Relaxed point defects in ZnSb2O4 (P42/mbc)

Each is one defect in a periodic cell, named by the atoms that it adds and removes. Nearby atoms may have rearranged, and its site needn't be the most stable one. Unless it was free, the lattice is the bulk crystal's, which may come from another functional.

One O vacancy (O31Sb16Zn8, charge +2), loosely relaxed in r2SCAN:
55
Lattice="0 8.5509 -5.9513 8.5509 0 -5.9513 -8.5509 0 -5.9513" pbc="T T T"
O -3.076 7.762 -14.858
Sb 1.39 7.015 -14.787
Zn -0.109 4.142 -13.498
O -1.399 5.916 -13.377
O 2.813 7.017 -13.371
Zn -4.355 8.549 -13.386
Sb -2.805 2.854 -11.905
O -0.854 3.265 -11.901
Sb 3.519 5.934 -11.899
O 5.051 7.213 -11.896
O -3.519 7.294 -11.896
Sb -1.577 7.29 -11.909
O -2.66 1.491 -10.455
O 1.469 2.724 -10.427
O 6.967 5.733 -10.393
O -1.382 5.931 -10.429
O -5.904 7.007 -10.393
O 2.804 7.021 -10.432
Zn -4.353 8.55 -10.422
Zn -0.105 4.14 -10.305
Sb 2.864 2.812 -8.992
O 7.297 3.383 -8.983
O 1.134 5.073 -9.035
Sb -2.839 5.823 -9.043
Sb 1.386 7.014 -9.01
O 3.071 0.865 -8.926
Sb -1.412 1.417 -8.89
O -1.246 3.374 -8.869
O -3.07 7.762 -8.941
Sb -5.685 2.819 -8.85
O -7.418 5.075 -8.815
Sb 5.714 5.823 -8.828
Zn 4.302 0.116 -7.5
O -1.607 5.714 -7.46
O 2.651 7.009 -7.46
O -2.751 1.468 -7.408
O 5.895 1.488 -7.402
O -7.094 2.714 -7.43
O 1.614 2.835 -7.419
Zn -0.022 4.215 -7.444
O -5.166 1.159 -5.956
O 3.544 1.22 -5.955
Sb -2.722 2.838 -5.955
O 0.64 5.57 -5.958
Sb 2.635 5.693 -5.952
Sb -1.395 6.985 -5.96
Sb -7.099 1.368 -5.949
Sb 1.588 1.479 -5.943
O -0.773 3.01 -5.946
O -2.766 1.48 -4.491
O 1.632 2.856 -4.484
Zn -0.018 4.223 -4.456
Zn 4.301 0.118 -4.406
O 3.072 0.873 -2.984
Sb -1.413 1.425 -3.023

One Zn vacancy (O32Sb16Zn7, charge -2), loosely relaxed in r2SCAN:
55
Lattice="0 8.5509 -5.9513 8.5509 0 -5.9513 -8.5509 0 -5.9513" pbc="T T T"
O -3.163 7.647 -14.891
Sb 1.457 6.975 -14.808
O -1.685 5.702 -13.37
O 2.921 6.875 -13.449
Zn -4.277 8.544 -13.397
Zn 0.002 4.266 -13.323
O 0.747 5.749 -12.176
O -0.749 2.801 -12.15
Sb -2.647 2.94 -11.891
Sb 2.643 5.612 -11.896
Sb -1.548 7.107 -11.942
Sb 7.103 7.195 -11.869
O -3.51 7.328 -11.899
O 5.171 7.435 -11.893
O -2.715 1.571 -10.419
O 1.617 2.754 -10.43
O 7.012 5.824 -10.416
O -1.531 5.878 -10.41
O -5.834 6.988 -10.416
O 2.695 6.974 -10.418
Zn 4.272 8.549 -10.421
Sb -1.34 1.628 -8.954
Sb -5.63 2.825 -8.972
O -7.334 5.038 -8.953
Sb 5.627 5.714 -8.98
O 3.052 0.766 -8.943
Sb 2.837 2.731 -8.891
O 7.342 3.502 -8.947
Sb -2.822 5.837 -8.932
Sb 1.335 6.919 -8.938
O -3.051 7.799 -8.925
O -1.475 3.525 -8.68
O 1.478 5.022 -8.66
O 5.633 1.677 -7.495
O 1.424 2.587 -7.472
Zn -0.005 4.271 -7.513
O -1.457 5.937 -7.463
Zn 4.27 -0.001 -7.447
O -2.594 1.35 -7.393
O -6.887 2.818 -7.424
O 2.599 7.194 -7.383
O 3.37 1.113 -5.952
O -5.024 1.221 -5.966
Sb -6.985 1.457 -5.952
Sb -2.71 2.816 -6.034
Sb 2.704 5.728 -6.025
Sb 1.438 1.349 -5.908
O -0.774 3.065 -5.933
O 0.766 5.489 -5.933
Zn -4.272 0.002 -4.469
O -2.715 1.563 -4.469
O 1.55 2.737 -4.473
Zn -0.001 4.275 -4.467
O 3.152 0.892 -2.997
Sb -1.459 1.566 -2.908

One Sb vacancy (O32Sb15Zn8, charge -3), loosely relaxed in r2SCAN:
55
Lattice="0 8.5509 -5.9513 8.5509 0 -5.9513 -8.5509 0 -5.9513" pbc="T T T"
Sb 1.406 7.116 -14.906
O -3.204 7.665 -14.918
O -1.476 5.93 -13.453
Zn -0.067 4.239 -13.367
O 2.696 7.016 -13.372
O -1.187 3.358 -11.892
O 0.879 5.332 -11.905
Sb 2.789 5.664 -11.913
Sb -1.484 7.223 -11.906
Sb 7.018 7.177 -11.911
O -3.421 7.281 -11.9
O 5.086 7.39 -11.909
O -2.817 1.626 -10.375
Zn -0.054 4.243 -10.431
O 6.984 5.838 -10.436
O -1.465 5.928 -10.359
O -5.792 7.003 -10.422
O 2.706 7.004 -10.44
O 0.956 2.477 -10.114
Sb 2.651 2.665 -9.259
Sb -1.196 1.573 -9.152
O 3.045 0.757 -8.985
O 7.269 3.516 -8.997
O -7.434 5.184 -8.926
O 1.13 5.172 -8.929
Sb -2.86 5.745 -8.949
Sb 5.687 5.75 -8.919
Sb 1.412 7.107 -8.907
O -3.194 7.66 -8.9
O -1.273 3.509 -8.847
Sb -5.905 2.648 -8.578
O -7.613 2.472 -7.742
Zn 4.248 0.035 -7.462
O 5.786 1.582 -7.463
Zn -4.223 0.01 -7.425
O -2.258 1.266 -7.44
O 1.816 2.926 -7.417
Zn 0.023 4.278 -7.433
O -1.565 5.831 -7.429
O 2.763 6.995 -7.438
O 3.504 1.202 -5.964
O -4.472 1.382 -5.983
Sb -2.702 2.535 -5.974
Sb 5.479 2.872 -5.965
O 0.782 5.561 -5.953
Sb 2.731 5.66 -5.95
Sb 1.509 1.64 -5.942
O -0.486 2.975 -5.94
Zn -4.214 0.03 -4.495
Zn 4.239 0.037 -4.462
O -2.319 1.296 -4.466
O 1.837 2.938 -4.48
Zn 0.019 4.287 -4.465
O 3.018 0.741 -2.94
Sb -1.19 1.575 -2.79

One interstitial O atom (O33Sb16Zn8, charge -2), loosely relaxed in r2SCAN:
57
Lattice="0 8.5509 -5.9513 8.5509 0 -5.9513 -8.5509 0 -5.9513" pbc="T T T"
Sb 1.352 7.126 -14.783
O -3.17 7.693 -14.784
Zn 0.081 4.285 -13.477
O -1.613 5.754 -13.374
O 2.878 6.871 -13.43
Zn 4.288 8.525 -13.33
O -0.748 3.098 -11.993
O 0.812 5.515 -11.957
Sb 1.302 1.354 -11.895
Sb 2.762 5.63 -11.875
Sb -1.532 7.136 -11.933
O 5.122 7.366 -11.854
Sb -2.663 2.793 -11.799
O -3.467 7.341 -11.835
O 1.668 2.855 -10.55
Zn 0.066 4.257 -10.471
O -2.538 1.342 -10.445
O -1.509 5.824 -10.408
O 7.056 5.925 -10.402
O 2.704 7.034 -10.427
O -5.95 7.07 -10.404
Zn -4.336 8.532 -10.376
Zn 4.313 8.544 -10.355
O 0.255 0.584 -10.25
O -0.984 3.246 -9.062
O -7.445 5.184 -9.056
Sb 2.897 2.736 -8.992
Sb -5.63 2.762 -8.966
O 7.356 3.466 -8.97
O 1.165 5.126 -8.956
Sb -2.94 5.782 -9.007
Sb 5.663 5.781 -8.965
Sb -1.171 1.283 -8.934
Sb 1.414 7.062 -8.898
O -3.092 7.719 -8.899
O 3.091 0.797 -8.832
O -2.995 1.709 -7.452
Zn -0.039 4.199 -7.529
O -1.704 5.649 -7.452
Zn -4.325 0.076 -7.354
O 5.82 1.564 -7.438
O 1.606 2.769 -7.438
O -6.837 2.961 -7.447
O 2.774 6.933 -7.443
O 0.743 5.467 -6.054
Sb -1.491 7.123 -6.055
Sb 1.542 1.406 -5.975
O -0.865 3.089 -5.987
O 3.482 1.176 -5.898
Sb -2.828 2.902 -5.936
Sb 2.677 5.679 -5.885
O -5.282 1.023 -5.827
O -2.748 1.513 -4.456
O 1.507 2.719 -4.481
Zn -0.041 4.291 -4.526
O 3.048 0.803 -2.973
Sb -1.399 1.527 -2.985

One interstitial Zn atom (O32Sb16Zn9, charge +2), loosely relaxed in r2SCAN:
57
Lattice="0 8.5509 -5.9513 8.5509 0 -5.9513 -8.5509 0 -5.9513" pbc="T T T"
Sb 1.35 7.039 -14.939
O -3.065 7.725 -14.893
Zn 0.011 4.248 -13.405
O -1.588 5.722 -13.437
O 2.613 7.14 -13.375
Zn -4.252 8.484 -13.403
Zn 4.287 8.549 -13.42
Sb -2.761 2.934 -11.909
O -0.808 3.07 -11.903
O 0.637 5.616 -11.91
Sb 2.617 5.787 -11.908
Sb -1.522 6.931 -11.913
Sb 6.997 7.128 -11.91
O -3.443 7.296 -11.905
O 5.05 7.359 -11.905
O -2.784 1.597 -10.41
O 1.602 2.785 -10.446
Zn 0.011 4.252 -10.41
O -1.578 5.733 -10.38
O 6.961 5.766 -10.448
O -5.815 7.005 -10.43
O 2.612 7.139 -10.439
Zn -4.248 8.487 -10.415
O 3.142 0.858 -8.98
Sb -1.362 1.52 -9.046
Sb 5.615 5.78 -8.98
Sb -5.647 2.796 -8.923
Sb 2.903 2.796 -8.926
O -1.174 3.441 -8.922
O 7.383 3.435 -8.935
O -7.359 5.094 -8.923
O 1.192 5.096 -8.942
Sb -2.934 5.78 -8.891
Sb 1.349 7.042 -8.875
O -3.067 7.726 -8.919
O 5.773 1.591 -7.452
O 1.531 2.708 -7.455
O -6.963 2.768 -7.417
Zn -0.025 4.274 -7.447
O -1.594 5.765 -7.418
O 2.733 7.008 -7.431
O -2.532 1.435 -7.339
Zn -1 0.977 -5.953
O 3.53 1.215 -5.963
O -4.901 1.297 -5.962
Sb -2.978 2.879 -5.959
O -0.951 3.039 -5.955
O 0.795 5.419 -5.956
Sb 2.745 5.647 -5.957
Sb -6.893 1.42 -5.948
Sb 1.642 1.431 -5.95
O -2.536 1.436 -4.577
O 1.551 2.726 -4.46
Zn -0.023 4.274 -4.466
Zn 4.289 0.001 -4.447
O 3.143 0.858 -2.943
Sb -1.362 1.515 -2.871

Zn in place of one Sb atom (O32Sb15Zn9, charge -1), loosely relaxed in r2SCAN:
56
Lattice="0 8.5509 -5.9513 8.5509 0 -5.9513 -8.5509 0 -5.9513" pbc="T T T"
Sb 1.391 7.041 -14.874
O -3.125 7.702 -14.886
Zn -0.009 4.239 -13.389
O -1.529 5.838 -13.409
O 2.74 6.974 -13.389
Zn -4.28 8.546 -13.401
Sb -2.859 2.903 -11.908
O -0.951 3.196 -11.896
O 0.859 5.39 -11.903
Sb 2.785 5.65 -11.905
Sb -1.548 7.162 -11.909
Sb 7.048 7.168 -11.906
O -3.485 7.29 -11.901
O 5.109 7.383 -11.902
O -2.774 1.576 -10.412
Zn -0.004 4.241 -10.411
O 7.01 5.842 -10.416
O -1.511 5.85 -10.396
O -5.836 7.019 -10.42
O 2.742 6.969 -10.416
Zn -4.276 8.547 -10.413
O 1.355 2.607 -10.264
Sb -1.335 1.54 -9.013
O 3.073 0.779 -8.908
Sb -5.762 2.719 -8.906
Sb 2.785 2.714 -8.931
O -1.229 3.485 -8.914
O 7.322 3.483 -8.932
O -7.386 5.102 -8.949
O 1.171 5.097 -8.901
Sb -2.869 5.773 -8.936
Sb 5.675 5.772 -8.93
Sb 1.389 7.037 -8.932
O -3.118 7.702 -8.919
O -7.209 2.598 -7.59
O -2.576 1.421 -7.457
Zn 4.275 0 -7.443
O 5.793 1.56 -7.438
O 1.507 2.721 -7.406
Zn -0.042 4.263 -7.415
O -1.547 5.833 -7.438
O 2.711 7.024 -7.434
O 3.422 1.163 -5.959
O -4.777 1.27 -5.961
Zn -6.502 1.997 -5.952
Sb -2.797 2.718 -5.957
O 0.777 5.497 -5.952
Sb 2.722 5.682 -5.954
Sb 1.479 1.387 -5.937
O -0.822 3.06 -5.944
Zn 4.275 0.004 -4.466
O 1.54 2.758 -4.503
Zn -0.042 4.268 -4.481
O -2.596 1.433 -4.445
O 3.066 0.783 -3.01
Sb -1.337 1.537 -2.904

Sb in place of one Zn atom (O32Sb17Zn7, charge +3), relaxed in r2SCAN:
56
Lattice="0 8.5509 -5.9513 8.5509 0 -5.9513 -8.5509 0 -5.9513" pbc="T T T"
Sb 1.377 7.008 -14.895
O -2.971 7.86 -14.866
Zn 0.002 4.276 -13.471
O -1.386 5.951 -13.406
O 2.688 7.046 -13.368
Zn -4.271 8.548 -13.363
Zn 4.277 8.55 -13.419
Sb 6.959 7.077 -11.97
Sb 2.984 5.756 -11.905
Sb -1.481 7.232 -11.879
O 4.971 7.25 -11.907
O -3.408 7.365 -11.894
O -0.909 3.248 -11.828
O 0.914 5.299 -11.831
O -2.766 1.52 -10.413
O 1.475 2.804 -10.415
Sb 0.005 4.274 -10.416
O -1.467 5.746 -10.415
O 7.015 5.83 -10.417
O -5.815 7.022 -10.418
O 2.757 7.045 -10.418
O -1.02 3.365 -9.001
O 1.033 5.183 -9.004
Sb -2.96 5.755 -8.957
O 3.089 0.862 -8.934
Sb -1.478 1.292 -8.927
Sb -5.743 2.682 -8.861
Sb 2.958 2.789 -8.948
O 7.312 3.501 -8.922
O -7.314 5.055 -8.928
Sb 5.754 5.872 -8.875
Sb 1.483 7.251 -8.916
O -3.086 7.684 -8.928
O -2.765 1.588 -7.46
O -7.169 2.592 -7.455
O 2.787 6.949 -7.466
O 5.878 1.493 -7.415
O 1.674 2.883 -7.424
Zn 0.002 4.269 -7.36
O -1.684 5.652 -7.425
O -5.139 1.186 -5.953
O 3.583 1.296 -5.967
Sb 1.597 1.472 -6.004
Sb 5.576 2.795 -5.962
O 0.78 5.51 -5.961
Sb -7.067 1.313 -5.926
Sb -2.729 2.899 -5.934
O -0.776 3.04 -5.947
Sb 2.732 5.65 -5.929
Zn -4.273 0.001 -4.463
Zn 4.276 0.002 -4.462
O -2.748 1.538 -4.461
O 1.559 2.735 -4.462
Zn 0.002 4.278 -4.463
O 2.977 0.694 -2.966
Sb -1.374 1.548 -3.002

Sb in place of one Zn atom (O32Sb17Zn7, charge +1), relaxed in r2SCAN:
56
Lattice="0 8.5509 -5.9513 8.5509 0 -5.9513 -8.5509 0 -5.9513" pbc="T T T"
O -3.035 7.761 -14.876
Sb 1.444 6.967 -14.824
Zn 0.001 4.273 -13.455
O 2.917 6.914 -13.47
O -1.501 5.867 -13.381
Zn 4.284 8.546 -13.379
O -0.969 3.05 -12.016
O 0.965 5.529 -12.043
Sb 2.932 5.708 -11.888
Sb 7.034 7.111 -11.93
Sb -1.563 7.24 -11.922
O 5.075 7.316 -11.891
O -3.495 7.353 -11.903
O -2.777 1.51 -10.415
O 1.619 2.656 -10.408
Sb 0.007 4.275 -10.419
O 7.024 5.819 -10.413
O -1.605 5.887 -10.416
O -5.837 7.014 -10.418
O 2.764 7.059 -10.42
O -7.302 5.021 -8.955
O 3.077 0.769 -8.915
Sb -1.433 1.342 -8.945
Sb 2.971 2.701 -8.903
Sb -5.714 2.753 -8.904
O 7.309 3.521 -8.944
Sb -2.97 5.841 -8.921
Sb 5.71 5.8 -8.914
Sb 1.437 7.211 -8.93
O -3.063 7.775 -8.918
O -1.207 3.312 -8.829
O 1.229 5.242 -8.81
O 5.671 1.608 -7.505
Zn -4.268 0.002 -7.446
O -2.659 1.402 -7.38
O -7.06 2.675 -7.422
O 1.594 2.777 -7.446
Zn 0.006 4.27 -7.378
O -1.61 5.753 -7.448
O 2.674 7.154 -7.373
O -5.042 1.204 -5.959
O 3.479 1.231 -5.953
Sb -6.973 1.303 -5.962
Sb 1.52 1.429 -5.969
Sb -2.706 2.844 -5.991
Sb 2.701 5.711 -5.984
Sb 5.616 2.843 -5.947
O -0.759 3.037 -5.933
O 0.754 5.518 -5.936
Zn -4.27 0 -4.459
Zn 4.276 0.002 -4.46
O -2.727 1.554 -4.464
O 1.532 2.73 -4.459
Zn -0.002 4.274 -4.466
O 3.037 0.791 -2.974
Sb -1.434 1.574 -2.941
